Relaxed structures: RaNiBr6

In RaNiBr6, every Ra atom was replaced by Sr or Ba. Each began in the structure of RaNiBr6, and the atoms and the lattice relaxed within its symmetry.

SrNiBr6 (R-3m), relaxed in r2SCAN (our DFT code):
{"group": "R-3m", "cell": {"a": 10.58, "c": 7.547}, "sites": [["Br", "18h", 0.1078, 0.2156, 0.6824], ["Ni", "3b", 0, 0, 0.5], ["Sr", "3a", 0, 0, 0]]}

SrNiBr6 (R-3m), relaxed in PBEsol (our DFT code):
{"group": "R-3m", "cell": {"a": 10.239, "c": 7.443}, "sites": [["Br", "18h", 0.111, 0.222, 0.6824], ["Ni", "3b", 0, 0, 0.5], ["Sr", "3a", 0, 0, 0]]}

SrNiBr6 (R-3m), relaxed in optB86b-vdW (VASP):
{"group": "R-3m", "cell": {"a": 10.076, "c": 7.656}, "sites": [["Br", "18h", 0.1065, 0.5532, 0.3468], ["Ni", "3b", 0, 0, 0.5], ["Sr", "3a", 0, 0, 0]]}

SrNiBr6 (R-3m), relaxed in HSE06 (our DFT code) (doubtful: it relaxed to a cell whose proportions differ from the given one's by over 8%):
{"group": "R-3m", "cell": {"a": 11.407, "c": 7.4}, "sites": [["Br", "18h", 0.0994, 0.1989, 0.6841], ["Ni", "3b", 0, 0, 0.5], ["Sr", "3a", 0, 0, 0]]}

BaNiBr6 (R-3m), relaxed in optB86b-vdW (VASP):
{"group": "R-3m", "cell": {"a": 9.807, "c": 8.061}, "sites": [["Ba", "3a", 0, 0, 0], ["Br", "18h", 0.0998, 0.5499, 0.339], ["Ni", "3b", 0, 0, 0.5]]}

BaNiBr6 (R-3m), relaxed in HSE06 (our DFT code):
{"group": "R-3m", "cell": {"a": 10.432, "c": 7.996}, "sites": [["Ba", "3a", 0, 0, 0], ["Br", "18h", 0.1082, 0.2164, 0.6717], ["Ni", "3b", 0, 0, 0.5]]}

SrNiBr6 (R-3m), held on the lattice of RaNiBr6, relaxed in r2SCAN (our DFT code):
{"group": "R-3m", "cell": {"a": 9.991, "c": 8.323}, "sites": [["Br", "18h", 0.1106, 0.5553, 0.3426], ["Ni", "3b", 0, 0, 0.5], ["Sr", "3a", 0, 0, 0]]}

SrNiBr6 (R-3m), held on the lattice of RaNiBr6, relaxed in PBEsol (our DFT code):
{"group": "R-3m", "cell": {"a": 9.785, "c": 8.105}, "sites": [["Br", "18h", 0.1076, 0.5538, 0.3457], ["Ni", "3b", 0, 0, 0.5], ["Sr", "3a", 0, 0, 0]]}

SrNiBr6 (R-3m), held on the lattice of RaNiBr6, relaxed in optB86b-vdW (VASP):
{"group": "R-3m", "cell": {"a": 9.817, "c": 8.234}, "sites": [["Br", "18h", 0.1052, 0.5526, 0.3447], ["Ni", "3b", 0, 0, 0.5], ["Sr", "3a", 0, 0, 0]]}

SrNiBr6 (R-3m), held on the lattice of RaNiBr6, relaxed in HSE06 (our DFT code):
{"group": "R-3m", "cell": {"a": 10.264, "c": 8.254}, "sites": [["Br", "18h", 0.1071, 0.2142, 0.6762], ["Ni", "3b", 0, 0, 0.5], ["Sr", "3a", 0, 0, 0]]}
